Relaxed structures: CaMgAsI

In CaMgAsI, every I atom was replaced by Cl or Br. Each began in the structure of CaMgAsI, and the atoms and the lattice relaxed within its symmetry.

CaMgAsI (Pmm2), relaxed in PBE (VASP):
{"group": "Pmm2", "cell": {"a": 4.542, "b": 4.788, "c": 6.862}, "sites": [["As", "1b", 0, 0.5, 0.707], ["Ca", "1a", 0, 0, 0.49], ["I", "1c", 0.5, 0, 0.1665], ["Mg", "1d", 0.5, 0.5, 0.8728]]}

CaMgAsBr (Pmm2), relaxed in PBE (VASP):
{"group": "Pmm2", "cell": {"a": 4.589, "b": 4.759, "c": 6.135}, "sites": [["As", "1b", 0, 0.5, 0.7136], ["Br", "1c", 0.5, 0, 0.168], ["Ca", "1a", 0, 0, 0.4655], ["Mg", "1d", 0.5, 0.5, 0.8891]]}

CaMgAsBr (Pmm2), held on the lattice of CaMgAsI, relaxed in PBE (VASP):
{"group": "Pmm2", "cell": {"a": 4.542, "b": 4.788, "c": 6.862}, "sites": [["As", "1b", 0, 0.5, 0.7045], ["Br", "1c", 0.5, 0, 0.1856], ["Ca", "1a", 0, 0, 0.4719], ["Mg", "1d", 0.5, 0.5, 0.8742]]}
